Relaxed point defects in Th5Y10O20F6H4 (C2/m)

Each is one defect in a periodic cell, named by the atoms that it adds and removes. Nearby atoms may have rearranged, and its site needn't be the most stable one. Unless it was free, the lattice is the bulk crystal's, which may come from another functional.

Ca in place of one Y atom (CaF12H8O40Th10Y19, charge -1), loosely relaxed in r2SCAN:
90
Lattice="3.3456 -9.6511 0.0036 6.6976 0 -9.4798 6.685 0 9.4941" pbc="T T T"
O 8.917 -7.741 -8.665
O 9.941 -5.79 -7.015
O 6.703 -3.861 -6.984
O 6.7 -0.009 -6.99
Y 8.942 -7.706 -6.415
Y 8.926 -3.855 -6.432
Y 5.599 -1.932 -6.413
H 11.074 -7.776 -5.417
F 7.79 -5.82 -5.379
H 7.756 -1.932 -5.425
F 4.487 -0.004 -5.394
F 5.549 -5.807 -4.072
F 8.899 -3.846 -4.069
F 8.908 -0.011 -4.075
H 8.948 -7.712 -4.018
F 12.262 -5.812 -4.005
H 5.616 -1.932 -4.033
Y 11.142 -7.711 -3.081
Y 11.171 -3.856 -3.065
Y 7.786 -1.941 -3.072
Y 11.174 -0.007 -3.05
Y 7.82 -9.637 -3.048
Y 7.805 -5.805 -3.038
Y 4.467 -3.842 -3.045
O 6.7 -7.717 -2.501
O 13.408 -7.739 -2.489
O 10.02 -5.797 -2.493
O 6.675 -3.857 -2.494
O 3.361 -1.914 -2.504
O 10.052 -1.934 -2.501
O 6.681 0 -2.502
O 7.809 -9.637 -0.804
O 4.453 -7.723 -0.818
O 11.16 -7.723 -0.827
O 7.812 -5.787 -0.8
O 14.494 -5.794 -0.803
O 11.164 -3.861 -0.821
O 4.453 -3.849 -0.808
O 7.807 -1.928 -0.824
O 11.151 -0.014 -0.803
Th 6.683 -7.708 0.04
Th 13.389 -7.725 0.011
Th 3.348 -5.791 0.032
Th 10.04 -5.784 0.004
Th 6.686 -3.863 0.038
Th 13.385 -3.867 0.01
Th 3.343 -1.919 0.003
Th 10.034 -1.938 0.004
Th 6.688 -0.001 0.003
O 8.946 -7.713 0.82
O 5.572 -5.783 0.786
O 12.27 -5.796 0.819
O 8.944 -3.862 0.809
O 2.22 -3.838 0.8
O 5.561 -1.911 0.816
O 12.264 -1.938 0.831
O 2.209 -0.007 0.795
O 8.918 -0.002 0.808
O 10.049 -9.649 2.506
O 6.731 -7.813 2.476
O 13.356 -7.727 2.514
O 10.053 -5.794 2.499
O 6.757 -3.754 2.474
O 3.319 -1.918 2.494
O 10.018 -1.919 2.511
Y 5.563 -9.644 3.052
Y 12.244 -9.648 3.064
Y 8.919 -7.716 3.074
Ca 5.574 -5.795 3.107
Y 12.254 -5.808 3.062
Y 8.906 -3.844 3.055
Y 5.591 -1.938 3.069
H 11.117 -7.715 4.06
F 7.855 -5.81 4.092
F 4.454 -3.803 4.085
F 11.168 -3.833 4.09
H 7.775 -1.905 4.063
F 4.496 -0.025 4.112
F 12.241 -9.637 5.412
F 8.909 -3.822 5.417
H 8.956 -7.728 5.453
H 5.626 -1.944 5.464
Y 11.126 -7.708 6.434
Y 7.809 -5.813 6.428
Y 7.784 -1.926 6.413
O 10.021 -9.65 6.992
O 10.021 -5.787 6.991
O 6.689 -3.853 6.992
O 7.792 -1.928 8.659
Th 10.028 -9.646 9.497

Ca in place of one Y atom (CaF12H8O40Th10Y19, charge +1), loosely relaxed in r2SCAN:
90
Lattice="3.3456 -9.6511 0.0036 6.6976 0 -9.4798 6.685 0 9.4941" pbc="T T T"
O 8.932 -7.754 -8.764
O 9.984 -5.879 -6.988
O 10.098 -9.573 -6.918
O 6.745 -3.898 -6.919
Y 8.815 -7.727 -6.627
Y 8.967 -3.908 -6.435
Y 5.643 -1.933 -6.399
H 7.807 -1.913 -5.444
F 7.895 -9.447 -5.293
F 7.911 -6.076 -5.242
H 9.68 -8.197 -4.458
H 9.539 -7.431 -4.403
F 12.111 -9.38 -4.235
F 12.21 -5.984 -4.12
F 5.578 -5.761 -4.071
F 8.87 -3.857 -4.086
H 5.595 -1.895 -4.042
Y 11.138 -3.853 -3.086
Y 4.46 -3.849 -3.059
Y 7.771 -1.884 -3.085
Y 7.743 -5.68 -2.986
Y 4.407 -0.083 -3.003
Y 11.303 -7.687 -2.882
O 6.801 -7.708 -2.573
O 9.984 -5.872 -2.557
O 10.02 -1.884 -2.59
O 9.997 -9.554 -2.546
O 6.67 -3.786 -2.493
O 3.346 -1.948 -2.494
O 13.463 -7.744 -2.444
O 4.506 -7.736 -0.852
O 11.136 -3.85 -0.854
O 11.177 -7.706 -0.752
O 14.51 -5.785 -0.817
O 7.813 -5.749 -0.778
O 4.466 -3.858 -0.824
O 7.811 -1.884 -0.839
O 4.455 -0.004 -0.789
O 11.174 -0.038 -0.813
Th 10.02 -9.645 0.033
Th 6.691 -7.706 0.045
Th 13.399 -7.724 0
Th 3.385 -5.793 -0.008
Th 10.028 -5.764 0.032
Th 13.388 -3.881 -0.006
Th 6.694 -3.832 0.04
Th 3.347 -1.958 -0.008
Th 10.05 -1.913 0.003
O 8.922 -7.701 0.834
O 5.589 -5.769 0.767
O 12.268 -5.766 0.815
O 2.233 -3.884 0.805
O 8.963 -3.82 0.823
O 5.569 -1.907 0.822
O 2.219 -0.044 0.771
O 8.919 -0.007 0.813
O 12.307 -1.938 0.861
O 13.333 -7.711 2.438
O 10.044 -9.631 2.515
O 6.673 -7.822 2.508
O 10.051 -5.785 2.496
O 6.781 -3.739 2.468
O 3.348 -1.985 2.474
O 10.071 -1.862 2.55
Y 2.296 -0.11 2.993
Y 12.229 -9.644 3.066
Y 8.893 -7.706 3.082
Y 12.226 -5.795 3.058
Ca 5.655 -5.703 3.053
Y 8.936 -3.808 3.064
Y 5.616 -1.936 3.072
H 11.151 -7.703 4.048
F 7.866 -5.789 4.081
F 4.481 -3.827 4.082
F 11.174 -3.821 4.076
H 7.784 -1.903 4.051
F 4.47 -0.067 4.109
H 8.966 -7.748 5.438
F 8.921 -3.827 5.422
F 8.905 -0.023 5.414
H 5.631 -1.947 5.469
Y 11.173 -7.717 6.408
Y 7.844 -5.81 6.414
Y 7.768 -1.966 6.401
Y 4.534 -0.011 6.421
O 6.652 -3.909 6.939
O 10.042 -5.805 6.974
O 6.7 -0.006 6.98
O 7.788 -1.969 8.636
Th 6.714 -0.022 9.445

Ca in place of one Y atom (CaF12H8O40Th10Y19, atomic moments summing to 0.5 μB), loosely relaxed in r2SCAN:
90
Lattice="3.3456 -9.6511 0.0036 6.6976 0 -9.4798 6.685 0 9.4941" pbc="T T T"
O 8.919 -7.751 -8.734
O 10.062 -9.625 -6.98
O 9.945 -5.825 -7.028
O 6.713 -3.872 -6.968
Y 8.841 -7.712 -6.555
Y 8.93 -3.887 -6.438
Y 5.61 -1.925 -6.411
F 7.857 -9.564 -5.363
H 7.768 -1.911 -5.438
F 7.812 -5.913 -5.347
H 10.426 -7.727 -5.03
H 9.581 -7.724 -4.442
F 12.214 -9.556 -4.125
F 5.551 -5.784 -4.069
F 8.887 -3.853 -4.082
F 12.243 -5.878 -4.039
H 5.608 -1.908 -4.04
Y 11.159 -3.862 -3.074
Y 4.463 -3.848 -3.059
Y 7.78 -1.91 -3.079
Y 11.192 -0.019 -3.059
Y 7.784 -5.738 -3.021
Y 4.451 -0.043 -3.036
Y 11.238 -7.705 -2.944
O 6.77 -7.714 -2.568
O 10.014 -9.611 -2.508
O 13.436 -7.742 -2.461
O 10.005 -5.824 -2.502
O 6.678 -3.832 -2.501
O 3.357 -1.926 -2.508
O 10.031 -1.919 -2.539
O 7.797 -9.645 -0.8
O 4.486 -7.732 -0.849
O 11.161 -7.716 -0.769
O 7.802 -5.77 -0.795
O 14.497 -5.786 -0.812
O 4.458 -3.852 -0.824
O 11.148 -3.856 -0.834
O 7.799 -1.912 -0.832
O 11.154 -0.03 -0.813
Th 6.684 -7.707 0.042
Th 13.389 -7.724 -0.001
Th 3.361 -5.791 0
Th 10.025 -5.772 0.019
Th 6.686 -3.85 0.039
Th 13.385 -3.869 -0.007
Th 3.338 -1.935 -0.013
Th 10.034 -1.929 -0.003
Th 6.67 -0.002 0.018
O 8.92 -7.707 0.835
O 5.574 -5.778 0.777
O 12.264 -5.777 0.818
O 2.225 -3.854 0.795
O 8.946 -3.844 0.816
O 5.554 -1.912 0.821
O 12.275 -1.937 0.84
O 2.212 -0.025 0.781
O 8.912 -0.009 0.808
O 10.039 -9.64 2.506
O 6.675 -7.819 2.507
O 13.327 -7.725 2.465
O 10.045 -5.789 2.5
O 6.757 -3.754 2.471
O 3.324 -1.948 2.486
O 10.037 -1.895 2.526
Y 2.244 -0.067 3.018
Y 8.891 -7.712 3.083
Y 12.235 -5.797 3.061
Ca 5.598 -5.737 3.081
Y 8.911 -3.826 3.059
Y 5.6 -1.939 3.074
Y 8.879 -0.005 3.059
H 11.125 -7.711 4.043
F 7.85 -5.8 4.085
F 4.46 -3.823 4.076
F 11.167 -3.828 4.078
H 7.77 -1.903 4.055
F 4.488 -0.046 4.104
H 8.954 -7.735 5.45
F 8.913 -3.825 5.417
F 8.898 -0.008 5.406
H 5.622 -1.945 5.458
Y 11.149 -7.714 6.407
Y 7.819 -5.804 6.421
Y 7.771 -1.944 6.401
O 10.027 -5.798 6.978
O 6.671 -3.872 6.965
O 6.681 -0.001 6.972
O 7.79 -1.944 8.639
Th 6.694 -0.015 9.456
